Relaxed point defects in Sr3Ga3Ge2TaO14 (P321)

Each is one defect in a periodic cell, named by the atoms that it adds and removes. Nearby atoms may have rearranged, and its site needn't be the most stable one. Unless it was free, the lattice is the bulk crystal's, which may come from another functional.

One O vacancy (Ga9Ge6O41Sr9Ta3, charge +2), loosely relaxed in r2SCAN:
68
Lattice="8.3958 0 -5.1176 -4.1979 7.271 -5.1176 4.1979 7.271 5.1176" pbc="T T T"
Ga 5.276 8.844 -7.895
Ga 5.192 5.576 -7.709
Ga 2.233 7.204 -7.725
O 1.175 8.475 -6.785
O 6.69 9.423 -6.773
O 4.783 4.054 -6.701
O 5.291 7.127 -6.58
O 2.803 6.345 -6.187
Sr -0.45 7.219 -5.248
Sr 6.601 11.467 -5.162
Sr 6.634 3.065 -5.095
Sr 2.313 4.061 -5.084
Sr 7.762 7.329 -5.047
Sr 2.319 10.389 -5.035
Ta 4.105 7.012 -4.922
O 4.267 2.387 -4.144
O -2.496 7.815 -4.136
O 0.022 9.687 -4.124
O 8.391 9.763 -4.105
O 5.569 7.912 -3.979
O 2.869 8.132 -3.985
O 4.13 5.477 -3.905
O 8.112 13.041 -3.892
O 7.566 1.053 -3.567
O 9.079 3.302 -3.457
O 6.818 5.011 -3.468
O -1.64 5.096 -3.459
O 0.983 6.109 -3.465
O 4.8 10.605 -3.539
O 2.614 12.321 -3.506
O 5.198 13.419 -3.508
O 0.566 3.378 -3.415
O 9.335 6.137 -3.416
Ge 4.221 12.104 -2.759
Ge 8.422 4.78 -2.703
Ge -0.049 4.881 -2.677
Ga 1.076 1.809 -2.554
Ga 5.253 9.07 -2.56
Ga 2.048 7.292 -2.489
Ga 10.482 7.321 -2.546
Ge 4.271 2.393 -2.411
Ga 5.323 5.402 -2.441
Ge -0.094 9.679 -2.396
Ge 8.419 9.804 -2.371
O 2.677 2.127 -1.655
O 4.79 3.883 -1.56
O 0.926 8.444 -1.594
O 9.432 8.548 -1.603
O 6.814 9.497 -1.64
O 0.503 11.181 -1.634
O 3.971 8.849 -1.258
O 2.936 6.307 -1.236
O 11.279 6.425 -1.151
O 5.675 6.689 -1.217
O 1.489 13.808 -1.248
O -0.109 1.599 -1.145
O 8.351 4.698 -0.971
O 4.229 12.071 -1.025
O -0.112 4.94 -0.944
Ta 0.136 14.51 -0.086
Sr 2.426 4.142 -0.04
Ta 4.175 7.296 -0.005
Sr 7.767 7.292 -0.028
Sr 2.382 10.39 -0.017
O 4.027 5.679 1.14
O 5.638 7.962 1.154
O 2.875 8.208 1.165
Ga 5.216 5.407 2.497

One O vacancy (Ga9Ge6O41Sr9Ta3, charge +1, atomic moments summing to 0.6 μB), loosely relaxed in r2SCAN:
68
Lattice="8.3958 0 -5.1176 -4.1979 7.271 -5.1176 4.1979 7.271 5.1176" pbc="T T T"
Ga 5.236 5.492 -7.708
Ga 2.139 7.251 -7.735
Ga 5.177 8.98 -7.659
O 1.068 8.443 -6.751
O 4.769 3.965 -6.731
O 6.769 9.43 -6.721
O 5.616 6.704 -6.353
O 2.924 6.423 -6.286
Sr -0.588 7.272 -5.151
Sr 6.612 3.09 -5.135
Sr 2.36 4.12 -5.145
Sr 7.793 7.302 -5.114
Sr 2.367 10.355 -5.065
Sr 6.62 11.466 -5.141
Ta 4.224 7.046 -4.993
O 4.209 2.42 -4.131
O 0.024 9.695 -4.122
O 8.401 9.727 -4.13
O -2.682 7.902 -3.961
O 5.636 7.939 -3.972
O 2.945 8.156 -3.996
O 7.209 1.008 -3.86
O 4.103 5.543 -3.9
O 8.169 13.007 -3.894
O 9.055 3.342 -3.464
O 0.64 3.381 -3.473
O 6.808 5.032 -3.481
O -1.592 5.055 -3.49
O 0.992 6.141 -3.49
O 9.353 6.139 -3.453
O 4.792 10.622 -3.523
O 2.576 12.295 -3.478
O 5.16 13.402 -3.51
Ge 8.41 4.821 -2.711
Ge 0.007 4.867 -2.713
Ge 4.188 12.111 -2.741
Ga 5.234 9.072 -2.571
Ga 5.305 5.406 -2.461
Ga 2.11 7.31 -2.545
Ge 4.225 2.402 -2.399
Ge -0.049 9.698 -2.389
Ge 8.401 9.731 -2.398
O 2.637 2.158 -1.625
O 4.799 3.881 -1.569
O 0.997 8.463 -1.622
O 9.401 8.476 -1.619
O 6.798 9.476 -1.644
O 0.533 11.199 -1.615
O -0.153 1.598 -1.203
O 2.93 6.317 -1.236
O 11.307 6.363 -1.188
O 5.668 6.664 -1.206
O 3.985 8.849 -1.243
O 1.471 13.873 -1.197
O 8.347 4.774 -0.976
O -0.019 4.879 -0.979
O 4.234 12.109 -1.008
Ta 0.045 0.02 -0.02
Sr 2.411 4.158 -0.016
Ta 4.177 7.284 -0.004
Sr 7.765 7.29 -0.025
Sr 2.392 10.38 -0.023
O 4.018 5.691 1.169
O 5.645 7.933 1.166
O 2.887 8.218 1.167
Ga 5.202 5.465 2.554
Ga 2.116 7.297 2.564
Ga 5.261 9.077 2.551

One Sr vacancy (Ga9Ge6O42Sr8Ta3, charge -2), loosely relaxed in r2SCAN:
68
Lattice="8.3958 0 -5.1176 -4.1979 7.271 -5.1176 4.1979 7.271 5.1176" pbc="T T T"
Ga 5.216 5.466 -7.655
Ga 2.088 7.306 -7.665
Ga 5.253 9.09 -7.665
O 6.823 9.507 -6.751
O 4.715 3.926 -6.697
O 1.098 8.54 -6.723
O 2.946 6.338 -6.343
O 5.674 6.623 -6.302
O 4.075 8.879 -6.278
Sr 6.586 3.056 -5.124
Sr 2.36 4.178 -5.076
Ta -4.091 7.266 -5.109
Ta 4.196 7.266 -5.127
Sr 7.778 7.272 -5.146
Sr 2.375 10.335 -5.147
Sr 6.63 11.474 -5.133
O 4.208 2.377 -4.114
O 8.369 9.689 -4.12
O 0.084 10.028 -4.107
O 7.094 0.914 -3.945
O 4.051 5.672 -3.95
O -2.768 7.924 -3.879
O 5.67 7.889 -3.911
O 2.938 8.203 -3.911
O 8.254 12.932 -3.948
O 4.804 10.62 -3.592
O 0.525 3.28 -3.505
O 9.031 3.388 -3.476
O 6.805 5.055 -3.505
O 1.093 5.949 -3.511
O 9.361 6.166 -3.478
O 2.592 12.297 -3.485
O -1.654 4.877 -3.383
O 5.142 13.393 -3.439
Ge -0.007 4.805 -2.735
Ge 8.397 4.874 -2.721
Ge 4.189 12.071 -2.714
Ga 5.241 5.489 -2.567
Ga 2.079 7.214 -2.618
Ga 5.201 9.093 -2.595
Ge 4.198 2.419 -2.369
Ge 0.017 9.727 -2.42
Ge 8.359 9.706 -2.385
O 2.56 2.382 -1.701
O 0.946 8.384 -1.701
O 4.81 3.943 -1.646
O 9.363 8.442 -1.622
O 6.76 9.472 -1.633
O 0.619 11.182 -1.546
O 1.402 13.949 -1.293
O -0.201 1.584 -1.191
O 2.908 6.338 -1.213
O 11.268 6.333 -1.153
O 5.669 6.609 -1.178
O 4.007 8.826 -1.227
O 0.01 4.862 -0.99
O 8.383 4.873 -0.989
O 4.278 11.784 -1.026
Sr 2.43 4.191 -0.014
Ta 4.191 7.277 -0.013
Sr 7.773 7.27 0.028
Sr 2.456 10.372 0.013
O 4.001 5.718 1.21
O 5.655 7.932 1.159
O 2.881 8.199 1.176
Ga 5.217 5.432 2.556
Ga 2.147 7.287 2.595
Ga 5.236 9.031 2.578

One Sr vacancy (Ga9Ge6O42Sr8Ta3, charge -1, atomic moments summing to 0.9 μB), loosely relaxed in r2SCAN:
68
Lattice="8.3958 0 -5.1176 -4.1979 7.271 -5.1176 4.1979 7.271 5.1176" pbc="T T T"
Ga 5.218 5.46 -7.646
Ga 2.082 7.3 -7.641
Ga 5.25 9.109 -7.647
O 4.718 3.921 -6.694
O 1.098 8.545 -6.714
O 6.818 9.511 -6.737
O 2.945 6.321 -6.341
O 5.672 6.627 -6.304
O 4.058 8.868 -6.286
Sr 2.391 10.335 -5.166
Sr 6.595 3.078 -5.13
Sr 2.386 4.16 -5.059
Ta -4.059 7.264 -5.108
Ta 4.197 7.257 -5.125
Sr 7.779 7.259 -5.148
Sr 6.637 11.465 -5.117
O 4.222 2.371 -4.106
O 8.373 9.685 -4.116
O 0.063 10.044 -4.101
O 8.271 12.937 -3.956
O 7.102 0.895 -3.941
O 4.046 5.672 -3.945
O -2.769 7.95 -3.874
O 5.673 7.885 -3.915
O 2.941 8.21 -3.913
O 4.816 10.617 -3.576
O 0.515 3.28 -3.515
O 9.019 3.388 -3.476
O 6.806 5.058 -3.497
O 1.092 5.946 -3.53
O 9.366 6.161 -3.473
O 2.596 12.292 -3.502
O -1.658 4.889 -3.399
O 5.146 13.399 -3.437
Ge -0.013 4.81 -2.75
Ge 8.396 4.875 -2.713
Ge 4.189 12.074 -2.738
Ga 5.239 5.484 -2.566
Ga 2.073 7.21 -2.636
Ga 5.216 9.08 -2.594
Ge 4.195 2.422 -2.36
Ge 0.006 9.72 -2.403
Ge 8.365 9.7 -2.381
O 2.555 2.382 -1.699
O 0.945 8.383 -1.711
O 4.801 3.946 -1.634
O 9.373 8.442 -1.612
O 6.768 9.46 -1.626
O 0.618 11.185 -1.563
O 1.411 13.936 -1.307
O -0.193 1.572 -1.183
O 11.285 6.344 -1.154
O 2.906 6.359 -1.217
O 5.661 6.613 -1.178
O 4.017 8.851 -1.219
O 0.007 4.864 -1.003
O 8.398 4.872 -0.98
O 4.259 11.78 -1.034
Sr 2.388 4.207 -0.036
Ta 4.185 7.28 -0.019
Sr 7.767 7.281 0.027
Sr 2.421 10.358 0.037
O 3.993 5.71 1.208
O 5.647 7.926 1.164
O 2.886 8.196 1.178
Ga 5.226 5.423 2.533
Ga 2.137 7.294 2.589
Ga 5.23 9.042 2.573

One Ga vacancy (Ga8Ge6O42Sr9Ta3, charge -3), loosely relaxed in r2SCAN:
68
Lattice="8.3958 0 -5.1176 -4.1979 7.271 -5.1176 4.1979 7.271 5.1176" pbc="T T T"
Ga 5.226 5.486 -7.624
Ga 2.191 7.32 -7.643
Ga 5.275 9.049 -7.643
O 6.814 9.614 -6.788
O 4.738 3.943 -6.68
O 0.947 8.387 -6.721
O 5.697 6.795 -6.427
O 3.937 8.849 -6.42
O 2.918 6.368 -6.262
Sr 7.89 7.3 -5.274
Sr 6.591 3.104 -5.133
Sr 2.33 4.263 -5.083
Sr 2.422 10.351 -5.112
Sr 6.676 11.487 -5.145
Sr -0.547 7.234 -5.002
Ta 4.216 7.337 -5.033
O 4.142 2.379 -4.122
O 0.041 9.699 -4.115
O 8.395 9.809 -4.102
O 4.133 5.653 -4.025
O 5.832 7.905 -3.977
O -2.717 7.993 -3.974
O 7.085 0.984 -3.943
O 3.305 8.459 -3.873
O 8.193 13.03 -3.859
O 0.968 5.963 -3.641
O 0.541 3.241 -3.531
O 9.001 3.359 -3.48
O -1.66 4.95 -3.455
O 9.279 6.14 -3.472
O 4.932 10.7 -3.5
O 2.635 12.336 -3.538
O 5.192 13.469 -3.479
O 6.724 4.931 -3.402
Ge 0.014 4.807 -2.778
Ge 4.231 12.155 -2.756
Ge 8.348 4.821 -2.703
Ga 5.117 9.022 -2.66
Ga 5.119 5.452 -2.499
Ge 4.158 2.375 -2.387
Ge 0.099 9.748 -2.363
Ge 8.327 9.727 -2.375
O 0.639 11.321 -1.676
O 2.551 2.2 -1.648
O 4.787 3.846 -1.613
O 9.349 8.447 -1.646
O 6.734 9.471 -1.643
O 1.025 8.586 -1.474
O -0.195 1.588 -1.195
O 3.069 6.092 -1.203
O 11.274 6.383 -1.166
O 5.696 6.561 -1.156
O 4.145 8.848 -1.104
O 1.477 13.893 -1.111
O -0.038 4.77 -1.026
O 8.429 4.856 -0.967
O 4.166 12.119 -1.028
Ta 4.066 7.153 -0.111
Sr 2.384 10.3 -0.073
Ta 0.02 0.03 0.009
Sr 2.411 4.109 0.029
Sr 7.718 7.281 0
O 2.847 8.161 1.15
O 3.908 5.646 1.261
O 5.617 7.627 1.371
Ga 5.276 5.64 2.481
Ga 2.09 7.257 2.544
Ga 5.195 8.988 2.519

One Ga vacancy (Ga8Ge6O42Sr9Ta3, charge -2, atomic moments summing to 0.8 μB), loosely relaxed in r2SCAN:
68
Lattice="8.3958 0 -5.1176 -4.1979 7.271 -5.1176 4.1979 7.271 5.1176" pbc="T T T"
Ga 2.158 7.347 -7.674
Ga 5.309 9.043 -7.704
Ga 5.169 5.416 -7.639
O 1.067 8.558 -6.752
O 6.905 9.417 -6.802
O 4.55 3.905 -6.723
O 5.647 6.625 -6.358
O 4.083 8.862 -6.383
O 2.827 6.441 -6.223
Sr 7.872 7.225 -5.357
Sr 6.536 3.048 -5.218
Sr 2.425 4.149 -5.232
Sr -0.573 7.341 -5.152
Sr 2.425 10.361 -5.22
Sr 6.701 11.427 -5.202
Ta 4.217 7.327 -5.055
O 4.137 2.394 -4.159
O 0.074 9.703 -4.197
O 8.435 9.699 -4.171
O 4.021 5.651 -4.005
O -2.7 7.926 -3.978
O 7.142 0.986 -3.94
O 5.839 7.764 -3.941
O 3.393 8.535 -3.857
O 8.166 12.995 -3.883
O 2.651 12.203 -3.49
O 9.188 3.417 -3.428
O 0.784 3.474 -3.429
O 6.756 4.799 -3.398
O 9.221 6.241 -3.437
O 5.115 10.752 -3.396
O 5.08 13.564 -3.434
O -1.712 4.682 -3.311
O 0.469 6.458 -3.175
Ge 8.397 4.837 -2.71
Ga 5.084 8.976 -2.69
Ge 4.26 12.152 -2.717
Ge -0.05 4.881 -2.635
Ga 5.186 5.461 -2.615
Ge 0.084 9.744 -2.47
Ge 4.141 2.427 -2.426
Ge 8.313 9.639 -2.439
O 6.758 9.269 -1.679
O 0.626 11.245 -1.684
O 2.581 2.082 -1.646
O 4.626 3.952 -1.65
O 9.428 8.493 -1.624
O 1.142 8.579 -1.584
O -0.143 1.574 -1.196
O 11.282 6.359 -1.182
O 5.57 6.525 -1.18
O 4.166 8.898 -1.079
O 1.478 13.795 -1.107
O 8.42 4.854 -0.97
O 2.74 6.321 -1.015
O 4.217 12.168 -0.974
O -0.062 4.707 -0.896
Sr 2.412 4.132 -0.072
Ta 4.035 7.192 -0.098
Sr 7.672 7.29 -0.06
Sr 2.463 10.366 -0.07
O 3.931 5.637 1.243
O 2.988 8.278 1.265
O 5.645 7.649 1.363
Ga 5.299 5.623 2.445
Ga 2.118 7.292 2.546
Ga 5.191 9.036 2.472
Ta 4.222 7.271 5.099

One Ta vacancy (Ga9Ge6O42Sr9Ta2, charge -5), loosely relaxed in r2SCAN:
68
Lattice="8.3958 0 -5.1176 -4.1979 7.271 -5.1176 4.1979 7.271 5.1176" pbc="T T T"
Ga 5.272 5.778 -7.799
Ga 2.376 7.085 -7.8
Ga 4.956 8.94 -7.801
O 4.979 3.935 -6.743
O 0.929 8.264 -6.741
O 6.698 9.611 -6.743
O 2.798 6.438 -6.074
O 5.621 6.467 -6.072
O 4.184 8.901 -6.074
Sr 6.722 2.934 -5.129
Sr 2.427 4.185 -5.08
Sr -0.813 7.255 -5.127
Sr 7.756 7.273 -5.08
Sr 2.418 10.345 -5.077
Sr 6.695 11.618 -5.125
Ta 4.201 7.269 -5.043
O 4.199 2.37 -4.107
O -0.042 9.722 -4.108
O 8.446 9.716 -4.109
O 3.981 5.653 -3.821
O 5.709 7.887 -3.821
O 2.909 8.265 -3.823
O 0.726 3.319 -3.462
O 9.137 3.389 -3.534
O -1.628 4.931 -3.534
O 6.853 4.98 -3.516
O 0.893 6.115 -3.517
O 9.36 6.233 -3.467
O 4.855 10.712 -3.517
O 2.517 12.256 -3.466
O 5.09 13.487 -3.533
O 7.338 1.321 -3.4
O -2.518 7.523 -3.4
O 7.782 12.956 -3.398
Ge -0.015 4.754 -2.757
Ge 8.487 4.876 -2.759
Ge 4.129 12.179 -2.759
Ga 5.291 5.404 -2.588
Ga 2.038 7.258 -2.588
Ga 5.271 9.149 -2.589
Ge 4.23 2.312 -2.363
Ge -0.107 9.723 -2.364
Ge 8.48 9.772 -2.364
O 2.589 2.304 -1.604
O 4.893 3.827 -1.647
O 0.871 8.391 -1.647
O 9.305 8.354 -1.607
O 6.836 9.591 -1.648
O 0.705 11.148 -1.604
O 2.889 6.303 -1.293
O 5.695 6.617 -1.291
O 4.019 8.889 -1.293
O 0.019 4.847 -1.016
O 8.391 4.86 -1.017
O 4.19 12.101 -1.017
Ta 4.2 7.27 -0.094
Sr 2.46 4.24 -0.021
Sr 7.695 7.279 -0.02
Sr 2.448 10.291 -0.023
O 4.203 5.642 0.955
O 2.79 8.081 0.957
O 5.608 8.085 0.956
Ga 4.945 5.598 2.692
Ga 2.382 7.457 2.693
Ga 5.275 8.748 2.694
O 3.138 5.951 3.408
O 5.869 7.006 3.411
O 3.593 8.842 3.412

One Ta vacancy (Ga9Ge6O42Sr9Ta2, charge -4, atomic moments summing to 0.8 μB), loosely relaxed in r2SCAN:
68
Lattice="8.3958 0 -5.1176 -4.1979 7.271 -5.1176 4.1979 7.271 5.1176" pbc="T T T"
Ga 5.291 5.751 -7.777
Ga 2.342 7.114 -7.776
Ga 4.964 8.956 -7.791
O 4.943 3.964 -6.766
O 0.95 8.271 -6.752
O 6.687 9.575 -6.767
O 2.82 6.407 -6.101
O 5.644 6.492 -6.088
O 4.158 8.896 -6.093
Sr 6.709 2.96 -5.133
Sr 2.42 4.177 -5.059
Sr -0.787 7.25 -5.131
Sr 7.772 7.269 -5.058
Sr 2.416 10.35 -5.064
Sr 6.677 11.591 -5.136
Ta 4.204 7.268 -5.044
O 4.215 2.376 -4.115
O -0.046 9.697 -4.12
O 8.423 9.736 -4.119
O 3.997 5.652 -3.834
O 5.703 7.895 -3.83
O 2.906 8.249 -3.836
O 9.127 3.387 -3.532
O -1.62 4.938 -3.53
O 6.864 5.002 -3.51
O 0.907 6.097 -3.515
O 4.84 10.708 -3.516
O 2.514 12.28 -3.452
O 5.107 13.473 -3.526
O 7.348 1.302 -3.434
O 0.71 3.298 -3.446
O 9.397 6.222 -3.44
O -2.554 7.518 -3.433
O 7.812 13.005 -3.441
Ge 4.132 12.176 -2.751
Ge -0.011 4.75 -2.749
Ge 8.49 4.874 -2.748
Ga 5.294 5.411 -2.584
Ga 2.043 7.251 -2.586
Ga 5.261 9.144 -2.586
Ge 4.243 2.32 -2.372
Ge -0.109 9.7 -2.378
Ge 8.457 9.783 -2.375
O 2.606 2.283 -1.614
O 4.9 3.83 -1.647
O 0.87 8.379 -1.648
O 9.304 8.384 -1.617
O 6.823 9.598 -1.647
O 0.673 11.14 -1.618
O 2.893 6.299 -1.286
O 5.693 6.617 -1.278
O 4.015 8.883 -1.285
O 0.015 4.842 -1.008
O 8.404 4.854 -1.007
O 4.19 12.108 -1.011
Ta 4.198 7.269 -0.089
Sr 2.454 4.224 -0.033
Sr 7.709 7.278 -0.025
Sr 2.44 10.302 -0.034
O 4.173 5.641 0.978
O 2.796 8.102 0.967
O 5.616 8.063 0.976
Ga 4.967 5.581 2.679
Ga 2.361 7.473 2.683
Ga 5.277 8.765 2.689
O 5.839 7.001 3.446
O 3.601 8.829 3.438
O 3.16 6 3.453

One interstitial O atom (Ga9Ge6O43Sr9Ta3, charge -2), loosely relaxed in r2SCAN:
70
Lattice="8.3958 0 -5.1176 -4.1979 7.271 -5.1176 4.1979 7.271 5.1176" pbc="T T T"
Ga 5.275 9.007 -7.715
Ga 2.267 7.498 -7.581
Ga 4.928 5.488 -7.514
O 4.572 3.857 -6.67
O 1.074 8.669 -6.709
O 3.776 8.666 -6.711
O 6.847 9.302 -6.744
O 3.096 6.253 -6.468
O 5.652 6.668 -6.262
Sr 2.388 4.127 -5.303
Sr 6.567 3.039 -5.23
Sr 7.804 7.264 -5.204
Sr -0.626 7.433 -5.211
Sr 2.43 10.366 -5.247
Sr 6.569 11.329 -5.104
Ta 4.246 7.422 -5.022
O 4.823 9.315 -4.561
O 4.183 2.445 -4.178
O 2.562 8.052 -4.181
O 7.027 0.887 -4.114
O 8.373 9.629 -4.149
O -0.037 9.787 -4.142
O -2.761 7.892 -4.005
O 8.23 12.908 -4.01
O 3.826 5.738 -3.933
O 5.717 7.32 -3.575
O 0.663 3.449 -3.47
O 9.265 6.198 -3.469
O 9.273 3.411 -3.407
O 6.784 4.71 -3.366
O 2.701 12.059 -3.353
O 0.559 6.297 -3.291
O -1.843 4.741 -3.21
O 4.945 13.773 -3.194
Ga 5.361 9.122 -2.751
O 5.55 11.083 -2.77
Ge 8.43 4.813 -2.702
Ga 5.242 5.603 -2.681
Ge -0.167 4.811 -2.65
Ga 2.049 7.212 -2.642
Ge 4.279 12.285 -2.496
Ge 4.185 2.526 -2.448
Ge 8.42 9.604 -2.412
Ge 0.012 9.703 -2.413
O 2.613 2.18 -1.655
O 4.633 4.061 -1.688
O 9.558 8.464 -1.66
O 6.904 9.086 -1.658
O 1.112 8.535 -1.647
O 0.504 11.213 -1.609
O -0.169 1.55 -1.269
O 4.139 8.854 -1.329
O 1.464 13.904 -1.283
O 11.285 6.258 -1.246
O 2.865 6.41 -1.208
O 8.46 4.85 -0.958
O 5.682 6.415 -1.025
O 0.001 4.778 -0.911
O 4.035 12.289 -0.767
Sr 2.471 4.226 -0.072
Ta 4.261 7.322 -0.102
Sr 7.837 7.296 -0.036
Sr 2.383 10.382 -0.038
O 5.69 7.994 1.116
O 2.941 8.248 1.128
O 4.005 5.763 1.222
Ga 5.267 5.428 2.512
Ga 2.211 7.239 2.475
Ga 5.24 9.092 2.511
Ta 4.171 7.208 5.053

One interstitial O atom (Ga9Ge6O43Sr9Ta3, charge -1, atomic moments summing to 0.9 μB), loosely relaxed in r2SCAN:
70
Lattice="8.3958 0 -5.1176 -4.1979 7.271 -5.1176 4.1979 7.271 5.1176" pbc="T T T"
Ga 5.239 9.025 -7.697
Ga 5.117 5.474 -7.633
Ga 2.213 7.485 -7.577
O 6.833 9.37 -6.797
O 4.64 3.913 -6.717
O 1.021 8.624 -6.687
O 3.761 8.71 -6.635
O 2.923 6.321 -6.317
O 5.64 6.654 -6.312
Sr 2.372 4.115 -5.293
Sr 2.326 10.398 -5.264
Sr 6.569 3.08 -5.191
Sr 7.744 7.323 -5.168
Sr -0.664 7.371 -5.196
Ta 4.194 7.302 -5.078
Sr 6.637 11.368 -5.138
O 5.224 9.046 -4.701
O 4.158 2.435 -4.16
O 0.011 9.752 -4.157
O 7.02 0.927 -4.062
O 8.407 9.656 -4.145
O 3.928 5.637 -3.99
O -2.778 7.888 -3.971
O 2.807 8.208 -3.98
O 8.203 12.945 -3.96
O 0.673 3.42 -3.483
O 9.174 3.394 -3.454
O 5.646 7.365 -3.53
O 6.759 4.786 -3.363
O -1.714 4.861 -3.36
O 9.235 6.198 -3.44
O 0.762 6.254 -3.417
O 2.655 12.129 -3.41
O 4.973 13.732 -3.249
O 5.367 10.989 -2.974
Ge -0.065 4.849 -2.701
Ge 8.405 4.804 -2.683
Ga 5.328 9.114 -2.683
Ga 5.196 5.532 -2.607
Ga 2.067 7.281 -2.581
Ge 4.231 12.283 -2.555
Ge 4.142 2.486 -2.429
Ge 8.43 9.645 -2.409
Ge 0.014 9.713 -2.427
O 4.609 4.011 -1.65
O 2.577 2.171 -1.625
O 1.053 8.513 -1.61
O 9.528 8.483 -1.634
O 6.899 9.177 -1.647
O 0.541 11.208 -1.615
O 4.132 8.846 -1.274
O 1.427 13.92 -1.263
O -0.194 1.577 -1.245
O 11.271 6.286 -1.226
O 2.912 6.381 -1.232
O -0.004 4.858 -0.96
O 5.69 6.41 -1.026
O 8.461 4.773 -0.941
O 4.043 12.245 -0.825
Sr 2.43 4.214 -0.059
Ta 4.254 7.286 -0.057
Sr 7.828 7.297 -0.038
Ta 12.542 7.25 -0.043
Sr 2.411 10.361 -0.044
O 2.93 8.216 1.142
O 3.993 5.724 1.215
O 5.682 7.956 1.15
Ga 5.252 5.449 2.524
Ga 2.162 7.255 2.504
Ga 5.222 9.076 2.529

One interstitial Sr atom (Ga9Ge6O42Sr10Ta3, charge +2), loosely relaxed in r2SCAN:
70
Lattice="8.3958 0 -5.1176 -4.1979 7.271 -5.1176 4.1979 7.271 5.1176" pbc="T T T"
Ga 4.98 9.158 -7.876
Ga 2.229 7.281 -7.744
Ga 4.972 5.396 -7.502
O 6.733 9.627 -6.98
O 1.148 8.508 -6.841
O 4.711 3.836 -6.615
O 3.131 6.266 -6.487
O 4.111 8.864 -6.289
O 5.715 6.513 -6.176
Sr -0.487 7.319 -5.533
Sr 2.428 10.377 -5.153
Sr 6.661 3.165 -5.128
Sr 2.454 4.183 -5.128
Ta 4.217 7.32 -5.078
Sr 6.585 11.436 -5.145
Sr 7.867 7.317 -4.706
O 4.253 2.426 -4.198
O 0.072 9.651 -4.182
O -2.64 8.043 -4.07
O 8.337 9.73 -4.07
O 2.82 8.169 -3.998
O 8.298 12.965 -3.969
O 3.985 5.725 -3.911
O 5.632 7.959 -3.9
O 7.379 1.039 -3.821
O 8.855 3.443 -3.626
O 2.666 12.371 -3.552
O 0.672 3.279 -3.549
O 6.823 5.232 -3.478
O 0.869 6.123 -3.493
O 4.845 10.63 -3.48
O 5.227 13.434 -3.502
O 9.487 6.072 -3.44
O -1.671 4.957 -3.308
Ge 4.245 12.131 -2.753
Ge 0.024 4.692 -2.733
Ge 8.394 4.888 -2.697
Ga 5.221 5.526 -2.567
Ga 2.092 7.286 -2.564
Ge 4.275 2.469 -2.476
Sr -1.116 7.273 -2.541
Ga 5.201 9.08 -2.495
Ge 0.026 9.888 -2.463
Ge 8.338 9.652 -2.332
O 2.693 2.148 -1.694
O 4.835 3.947 -1.663
O 0.871 8.466 -1.669
O 0.673 11.308 -1.667
O 9.314 8.341 -1.644
O 6.753 9.424 -1.552
O 1.512 13.938 -1.252
O -0.187 1.572 -1.249
O 2.837 6.321 -1.201
O 5.596 6.713 -1.224
O 3.899 8.858 -1.228
O 11.308 6.35 -1.149
O 8.394 4.814 -0.972
O 0.06 4.894 -1.011
O 4.234 12.167 -1.015
Ta 0.064 14.505 -0.067
Sr 2.408 4.141 -0.031
Sr 7.725 7.246 0.005
Ta 4.113 7.271 -0.025
Sr 2.365 10.42 0.015
O 3.982 5.656 1.149
O 5.605 7.774 1.239
O 2.853 8.235 1.168
Ga 5.297 5.588 2.425
Ga 2.172 7.295 2.587
Ga 5.287 9.002 2.553

One interstitial Ga atom (Ga10Ge6O42Sr9Ta3, charge +3), loosely relaxed in r2SCAN:
70
Lattice="8.3958 0 -5.1176 -4.1979 7.271 -5.1176 4.1979 7.271 5.1176" pbc="T T T"
Ga 5.207 5.557 -7.808
Ga 2.272 7.092 -7.77
Ga 5.19 9.082 -7.745
O 6.844 9.378 -6.931
O 4.755 4.024 -6.802
O 0.943 8.234 -6.679
O 5.681 6.554 -6.306
O 4.088 8.836 -6.29
O 2.699 6.544 -6.008
Sr -1.141 7.076 -5.297
Sr 6.597 11.407 -5.175
Sr 6.531 3.254 -5.139
Sr 2.54 4.184 -5.063
Ta 4.463 7.292 -5.084
Sr 7.846 7.279 -5.093
Sr 2.667 10.618 -5.133
Ga 1.52 7.696 -4.939
O 0.277 9.086 -4.211
O 8.376 9.79 -4.177
O 4.203 2.45 -4.019
O 6.928 1.087 -3.929
O 4.111 5.78 -3.873
O -2.938 7.786 -3.9
O 5.729 8.05 -3.909
O 2.94 8.298 -3.913
O 7.865 13.148 -3.658
O -1.606 5.155 -3.6
O 9.394 6.098 -3.555
O 1.056 6.354 -3.588
O 8.954 3.36 -3.547
O 0.675 3.494 -3.506
O 4.769 10.652 -3.464
O 5.146 13.396 -3.474
O 6.779 5.112 -3.447
O 2.614 12.441 -3.447
Ge 0.023 5.022 -2.849
Ge 8.392 4.861 -2.747
Ge 4.196 12.145 -2.671
Ga 1.018 1.907 -2.588
Ga 10.429 7.311 -2.609
Ga 0.992 12.616 -2.585
Ga 5.244 9.143 -2.489
Ge 0.082 9.444 -2.48
Ga 5.212 5.425 -2.43
Ge 8.356 9.794 -2.443
Ge 4.215 2.362 -2.289
Ga 2.421 7.404 -2.327
O 0.665 10.982 -1.825
O 9.358 8.528 -1.702
O 2.59 2.126 -1.569
O 6.794 9.55 -1.59
O 4.885 3.818 -1.519
O 1.066 8.336 -1.5
O 3.9 8.647 -1.332
O -0.182 1.676 -1.193
O 3.096 6.144 -1.232
O 0.034 5.022 -1.12
O 11.036 6.412 -1.113
O 5.764 6.58 -1.095
O 1.072 13.712 -1.14
O 8.489 4.854 -1.018
O 4.156 12.115 -0.939
Sr 2.279 4.205 -0.065
Sr 7.878 7.351 0.007
Ta 12.306 7.407 -0.047
Sr 2.411 10.29 -0.024
Ta 4.295 7.173 0.081
O 4 5.593 1.172
O 5.669 7.975 1.209
O 2.963 8.174 1.183
